Relaxed surfaces of MnPdPt2 (P4/mmm)

Miller indices refer to the conventional cell with roughly a = 3.9 Å, c = 3.9 Å. A slab's termination, or an adsorbate's site, needn't be the most stable one. Unless it was free, the lattice is the bulk crystal's, which may come from another functional.

A (111) slab (5 Mn, 5 Pd and 10 Pt atoms, net moment 25 μB), relaxed in r2SCAN:
20
Lattice="5.5137 0 0 2.7569 4.7907 0 0 0 23.2986" pbc="T T F"
Mn 2.757 4.766 7.15
Pd 5.514 4.758 7.119
Pt 4.149 2.373 7.17
Pt 6.879 2.373 7.17
Pt 1.381 0.79 9.411
Pt 4.133 0.79 9.411
Pd 2.757 3.187 9.414
Mn 5.514 3.196 9.368
Mn 2.757 1.618 11.649
Pd 5.514 1.618 11.649
Pt 4.135 4.013 11.649
Pt 6.892 4.013 11.649
Pd 2.757 0.049 13.885
Mn 5.514 0.04 13.931
Pt 4.133 2.446 13.888
Pt 6.895 2.446 13.888
Pt 1.365 0.862 16.129
Pt 4.149 0.862 16.129
Mn 5.514 3.26 16.149
Pd 2.757 3.269 16.179

A (001) slab (3 Mn, 3 Pd and 6 Pt atoms, net moment 15.1 μB), relaxed in r2SCAN with the first 4 atoms held:
12
Lattice="3.8988 0 0 0 3.8988 0 0 0 24.075" pbc="T T F"
Mn 0 0 11.058
Pd 1.949 1.949 11.058
Pt 1.949 0 13.017
Pt 0 1.949 13.017
Pd 1.949 1.949 7.106
Mn 0 0 7.217
Pt 1.949 0 9.086
Pt 0 1.949 9.086
Mn 0 0 15.01
Pd 1.949 1.949 14.962
Pt 1.949 0 16.88
Pt 0 1.949 16.88

A (100) slab (3 Mn, 3 Pd and 6 Pt atoms, net moment 14.9 μB), relaxed in r2SCAN with the first 4 atoms held:
12
Lattice="3.8988 0 0 0 3.918 0 0 0 24.027" pbc="T T F"
Mn 0 0 11.039
Pt 1.949 1.959 11.039
Pd 1.949 0 12.988
Pt 0 1.959 12.988
Mn 0 0 7.131
Pt 1.949 1.959 7.157
Pd 1.949 0 9.086
Pt 0 1.959 9.087
Pt 1.949 1.959 14.926
Mn 0 0 14.958
Pt 0 1.959 16.79
Pd 1.949 0 16.878

A (212) slab (16 Mn, 16 Pd and 32 Pt atoms, net moment 80.6 μB), relaxed in r2SCAN:
64
Lattice="5.5273 0 0 0.0271 16.5457 0 0 0 24.6995" pbc="T T F"
Pd 4.149 15.241 7.209
Pt 1.421 15.28 7.278
Mn 2.768 0.929 7.859
Pt 5.518 0.97 7.87
Mn 5.527 9.238 7.864
Pt 2.742 9.28 7.922
Pd 1.385 3.202 8.447
Pd 4.153 11.527 8.382
Pt 4.161 3.181 8.499
Pt 1.401 11.511 8.452
Mn 0.009 5.49 9.068
Pt 2.776 5.472 9.096
Pt 0.036 13.765 9.056
Mn 2.793 13.804 9.062
Pt 1.379 7.732 9.619
Pd 4.155 7.744 9.628
Pd 1.411 16.076 9.83
Pt 4.181 16.065 9.8
Mn 0.024 1.849 10.424
Pt 0.018 10.102 10.383
Mn 2.796 10.127 10.377
Pt 2.783 1.832 10.469
Pd 1.418 12.438 11.048
Pt 4.189 12.43 11.025
Pt 1.403 4.127 11.061
Pd 4.168 4.136 11.08
Mn 2.798 6.446 11.638
Pt 0.032 6.44 11.653
Mn 0.054 14.7 11.717
Pt 2.825 14.709 11.735
Pd 1.419 8.743 12.304
Pt 4.191 8.741 12.3
Pt 1.417 0.473 12.4
Pd 4.19 0.471 12.395
Pt 0.05 2.774 13.046
Mn 0.055 11.06 12.982
Pt 2.811 11.051 12.965
Mn 2.811 2.769 13.061
Pd 1.441 5.078 13.62
Pt 4.206 5.087 13.639
Pt 1.447 13.33 13.675
Pd 4.218 13.322 13.652
Pt 2.826 7.382 14.231
Mn 0.057 7.366 14.275
Mn 2.839 15.632 14.322
Pt 0.091 15.658 14.317
Pt 1.454 9.695 14.899
Pd 4.225 9.684 14.87
Pd 1.454 1.47 15.072
Pt 4.229 1.482 15.08
Mn 0.072 3.724 15.631
Pt 2.832 3.742 15.603
Pt 0.073 11.995 15.643
Mn 2.843 11.955 15.638
Pt 1.448 6.034 16.2
Pt 4.235 14.249 16.248
Pd 4.223 6.012 16.253
Pd 1.482 14.233 16.318
Pt 0.091 8.244 16.83
Mn 2.84 8.285 16.84
Mn 0.109 16.522 16.835
Pt 2.894 16.48 16.778
Pt 4.215 10.48 17.422
Pd 1.487 10.519 17.491
